Relaxed structures from a DFT study of these cases:
- Ga in place of one Ru atom in the top plane of the stepped Ru(10-15) surface
- Ga in place of one Ru atom 0.8 Å below the stepped Ru(10-15) surface
- Ga in place of one Ru atom 2.3 Å below the stepped Ru(10-15) surface
- Ga in place of one Ru atom 3.9 Å below the stepped Ru(10-15) surface

They can include metastable forms, forms that only their symmetry keeps from distorting, and reference structures, such as a clean host or a free molecule. Many lattices were held, and may come from another functional. Learned potentials proposed many of the starting structures, and made any amorphous part.

A slab (1 Ga and 77 Ru atoms), relaxed in rev-vdW-DF2 with the first 21 atoms held:
78
Lattice="12.5576 0 0 -0.8766 8.0795 0 0 0 23.3" pbc="T T F"
Ru 1.042 0.113 5.5
Ru 0.75 2.806 5.5
Ru 0.458 5.499 5.5
Ru 6.737 2.093 5.634
Ru 6.444 4.787 5.634
Ru 6.152 7.48 5.634
Ru 11.262 1.222 6.303
Ru 10.97 3.915 6.303
Ru 10.678 6.608 6.303
Ru 4.691 0.509 6.437
Ru 4.399 3.202 6.437
Ru 4.107 5.895 6.437
Ru 8.925 2.331 7.106
Ru 8.632 5.024 7.106
Ru 8.34 7.717 7.106
Ru 2.354 1.618 7.24
Ru 2.061 4.311 7.24
Ru 1.769 7.004 7.24
Ru 6.879 0.746 7.909
Ru 6.587 3.439 7.909
Ru 6.295 6.133 7.909
Ru 0.292 0.03 7.945
Ru 0.002 2.724 7.945
Ru -0.291 5.416 7.945
Ru 4.541 1.852 8.669
Ru 4.239 4.547 8.661
Ru 3.955 7.245 8.67
Ru 10.531 1.144 8.795
Ru 10.24 3.836 8.794
Ru 9.947 6.53 8.793
Ru 2.495 0.27 9.493
Ru 2.207 2.965 9.496
Ru 1.913 5.656 9.496
Ru 8.197 2.255 9.612
Ru 7.902 4.946 9.617
Ru 7.613 7.637 9.613
Ru 0.143 1.376 10.252
Ru -0.138 4.073 10.253
Ru -0.437 6.764 10.251
Ru 6.145 0.666 10.442
Ru 5.856 3.356 10.422
Ru 5.562 6.057 10.421
Ru 10.374 2.485 11.098
Ru 10.083 5.183 11.092
Ru 9.791 7.879 11.095
Ru 3.796 1.766 11.233
Ru 3.511 4.467 11.244
Ru 3.21 7.167 11.232
Ru 8.344 0.907 11.901
Ru 8.05 3.6 11.904
Ru 7.757 6.291 11.903
Ru 1.757 0.19 12.028
Ru 1.455 2.883 12.017
Ru 1.164 5.576 12.019
Ru 6.006 2.025 12.698
Ru 5.704 4.707 12.651
Ru 5.422 7.388 12.7
Ru 11.987 1.303 12.812
Ru 11.701 3.999 12.808
Ru 11.399 6.692 12.811
Ru 3.928 0.426 13.549
Ru 3.622 3.121 13.506
Ru 3.334 5.805 13.504
Ru 9.334 5.103 13.648
Ru 9.607 2.414 13.668
Ru 9.026 7.785 13.664
Ru 1.558 1.529 14.241
Ru 1.278 4.225 14.228
Ru 0.968 6.918 14.242
Ru 7.56 0.82 14.367
Ru 7.339 3.5 14.356
Ru 7.042 6.236 14.358
Ru 11.863 2.657 14.955
Ru 11.574 5.339 14.96
Ru 11.281 8.042 14.958
Ru 5.327 1.902 15.123
Ru 4.734 7.366 15.123
Ga 5.022 4.633 15.235

A slab (1 Ga and 77 Ru atoms), relaxed in rev-vdW-DF2 with the first 21 atoms held:
78
Lattice="12.5576 0 0 -0.8766 8.0795 0 0 0 23.3" pbc="T T F"
Ru 1.042 0.113 5.5
Ru 0.75 2.806 5.5
Ru 0.458 5.499 5.5
Ru 6.737 2.093 5.634
Ru 6.444 4.787 5.634
Ru 6.152 7.48 5.634
Ru 11.262 1.222 6.303
Ru 10.97 3.915 6.303
Ru 10.678 6.608 6.303
Ru 4.691 0.509 6.437
Ru 4.399 3.202 6.437
Ru 4.107 5.895 6.437
Ru 8.925 2.331 7.106
Ru 8.632 5.024 7.106
Ru 8.34 7.717 7.106
Ru 2.354 1.618 7.24
Ru 2.061 4.311 7.24
Ru 1.769 7.004 7.24
Ru 6.879 0.746 7.909
Ru 6.587 3.439 7.909
Ru 6.295 6.133 7.909
Ru 0.292 0.03 7.951
Ru 0.001 2.724 7.952
Ru -0.29 5.416 7.952
Ru 4.532 1.854 8.655
Ru 4.242 4.549 8.659
Ru 3.949 7.239 8.658
Ru 10.531 1.143 8.793
Ru 10.238 3.837 8.793
Ru 9.945 6.529 8.798
Ru 2.494 0.271 9.491
Ru 2.201 2.962 9.493
Ru 1.917 5.657 9.501
Ru 8.192 2.252 9.617
Ru 7.897 4.945 9.606
Ru 7.606 7.638 9.606
Ru 0.145 1.377 10.261
Ru -0.148 4.07 10.261
Ru -0.436 6.764 10.256
Ru 6.136 0.671 10.415
Ru 5.845 3.355 10.414
Ru 5.556 6.052 10.43
Ru 10.372 2.49 11.092
Ru 10.078 5.183 11.093
Ru 9.784 7.871 11.092
Ru 3.797 1.773 11.239
Ru 3.504 4.465 11.231
Ru 3.211 7.162 11.232
Ru 8.338 0.901 11.894
Ru 8.046 3.602 11.894
Ru 7.725 6.288 11.889
Ru 1.756 0.189 12.013
Ru 1.467 2.883 12.017
Ru 1.17 5.576 12.014
Ru 6.002 2.014 12.694
Ru 5.722 4.715 12.662
Ru 5.43 7.394 12.663
Ru 11.972 1.291 12.828
Ru 11.681 4.005 12.831
Ru 11.401 6.689 12.83
Ru 3.346 5.81 13.516
Ru 3.924 0.431 13.553
Ru 3.635 3.115 13.553
Ru 9.37 5.084 13.624
Ru 9.073 7.818 13.624
Ru 9.629 2.407 13.655
Ru 1.57 1.535 14.22
Ru 1.279 4.226 14.226
Ru 1.006 6.914 14.227
Ru 7.56 0.865 14.357
Ru 7.28 3.47 14.357
Ga 7.177 6.228 14.622
Ru 11.879 2.654 14.974
Ru 11.614 5.354 14.984
Ru 11.328 8.042 14.981
Ru 5.317 1.939 15.124
Ru 5.072 4.658 15.075
Ru 4.786 7.312 15.076

A slab (1 Ga and 77 Ru atoms), relaxed in rev-vdW-DF2 with the first 21 atoms held:
78
Lattice="12.5576 0 0 -0.8766 8.0795 0 0 0 23.3" pbc="T T F"
Ru 1.042 0.113 5.5
Ru 0.75 2.806 5.5
Ru 0.458 5.499 5.5
Ru 6.737 2.093 5.634
Ru 6.444 4.787 5.634
Ru 6.152 7.48 5.634
Ru 11.262 1.222 6.303
Ru 10.97 3.915 6.303
Ru 10.678 6.608 6.303
Ru 4.691 0.509 6.437
Ru 4.399 3.202 6.437
Ru 4.107 5.895 6.437
Ru 8.925 2.331 7.106
Ru 8.632 5.024 7.106
Ru 8.34 7.717 7.106
Ru 2.354 1.618 7.24
Ru 2.061 4.311 7.24
Ru 1.769 7.004 7.24
Ru 6.879 0.746 7.909
Ru 6.587 3.439 7.909
Ru 6.295 6.133 7.909
Ru 0.291 0.027 7.944
Ru -0.001 2.727 7.943
Ru -0.29 5.417 7.952
Ru 4.537 1.854 8.661
Ru 4.245 4.549 8.662
Ru 3.953 7.24 8.664
Ru 10.536 1.142 8.815
Ru 10.239 3.837 8.786
Ru 9.948 6.53 8.787
Ru 2.497 0.271 9.493
Ru 2.204 2.964 9.493
Ru 1.916 5.658 9.494
Ru 8.187 2.253 9.615
Ru 7.894 4.943 9.608
Ru 7.604 7.639 9.614
Ru 0.156 1.379 10.214
Ru -0.142 4.067 10.247
Ru -0.435 6.767 10.246
Ru 6.153 0.666 10.435
Ru 5.852 3.361 10.428
Ru 5.555 6.05 10.428
Ru 10.356 2.497 11.066
Ru 10.074 5.182 11.078
Ru 9.775 7.864 11.066
Ru 3.793 1.771 11.244
Ru 3.5 4.455 11.236
Ru 3.203 7.172 11.237
Ru 8.356 0.908 11.907
Ru 8.055 3.59 11.908
Ru 7.756 6.3 11.907
Ru 1.769 0.171 12.021
Ru 1.472 2.905 12.023
Ru 1.165 5.575 12.018
Ru 6.008 2.016 12.695
Ru 5.715 4.708 12.699
Ru 5.421 7.399 12.694
Ga 11.955 1.3 12.751
Ru 11.692 4.05 12.808
Ru 11.411 6.636 12.808
Ru 3.341 5.81 13.537
Ru 3.913 0.428 13.554
Ru 3.626 3.116 13.552
Ru 9.362 5.106 13.62
Ru 9.605 2.432 13.722
Ru 9.029 7.767 13.72
Ru 1.545 1.531 14.224
Ru 1.28 4.239 14.23
Ru 0.991 6.904 14.229
Ru 7.565 0.82 14.366
Ru 7.276 3.5 14.366
Ru 6.983 6.223 14.363
Ru 11.801 2.657 14.935
Ru 11.225 8.024 14.933
Ru 11.606 5.35 15.001
Ru 5.322 1.939 15.115
Ru 5.034 4.634 15.117
Ru 4.739 7.325 15.113

A slab (1 Ga and 77 Ru atoms), relaxed in rev-vdW-DF2 with the first 21 atoms held:
78
Lattice="12.5576 0 0 -0.8766 8.0795 0 0 0 23.3" pbc="T T F"
Ru 1.042 0.113 5.5
Ru 0.75 2.806 5.5
Ru 0.458 5.499 5.5
Ru 6.737 2.093 5.634
Ru 6.444 4.787 5.634
Ru 6.152 7.48 5.634
Ru 11.262 1.222 6.303
Ru 10.97 3.915 6.303
Ru 10.678 6.608 6.303
Ru 4.691 0.509 6.437
Ru 4.399 3.202 6.437
Ru 4.107 5.895 6.437
Ru 8.925 2.331 7.106
Ru 8.632 5.024 7.106
Ru 8.34 7.717 7.106
Ru 2.354 1.618 7.24
Ru 2.061 4.311 7.24
Ru 1.769 7.004 7.24
Ru 6.879 0.746 7.909
Ru 6.587 3.439 7.909
Ru 6.295 6.133 7.909
Ru -0.005 2.728 7.947
Ru -0.296 5.413 7.947
Ru 0.295 0.029 7.952
Ru 4.231 4.547 8.633
Ru 4.536 1.856 8.657
Ru 3.951 7.24 8.658
Ru 10.524 1.143 8.794
Ru 10.239 3.835 8.798
Ru 9.945 6.531 8.794
Ru 2.493 0.271 9.49
Ru 2.193 2.967 9.473
Ru 1.899 5.651 9.475
Ru 8.183 2.263 9.623
Ru 7.897 4.945 9.617
Ru 7.603 7.627 9.623
Ru -0.439 6.766 10.25
Ru 0.141 1.374 10.251
Ru -0.142 4.072 10.252
Ru 6.137 0.666 10.437
Ru 5.872 3.346 10.427
Ru 5.575 6.071 10.427
Ru 10.37 2.487 11.09
Ru 10.079 5.182 11.092
Ru 9.788 7.876 11.094
Ru 3.808 1.73 11.237
Ru 3.212 7.209 11.237
Ga 3.515 4.47 11.254
Ru 8.342 0.905 11.911
Ru 8.056 3.604 11.907
Ru 7.764 6.289 11.905
Ru 1.756 0.19 12.017
Ru 1.441 2.881 12.025
Ru 1.148 5.574 12.026
Ru 6.014 2.018 12.708
Ru 5.719 4.708 12.729
Ru 5.431 7.4 12.708
Ru 11.997 1.314 12.813
Ru 11.69 3.996 12.827
Ru 11.414 6.683 12.816
Ru 3.93 0.427 13.542
Ru 9.637 2.404 13.645
Ru 3.647 3.117 13.591
Ru 9.343 5.106 13.648
Ru 3.355 5.818 13.59
Ru 9.056 7.798 13.649
Ru 1.57 1.543 14.233
Ru 1.27 4.224 14.241
Ru 0.989 6.906 14.235
Ru 7.562 0.821 14.374
Ru 7.293 3.513 14.371
Ru 6.999 6.211 14.37
Ru 11.885 2.651 14.977
Ru 11.594 5.354 14.977
Ru 11.288 8.041 14.963
Ru 5.329 1.94 15.126
Ru 5.048 4.635 15.126
Ru 4.744 7.325 15.125
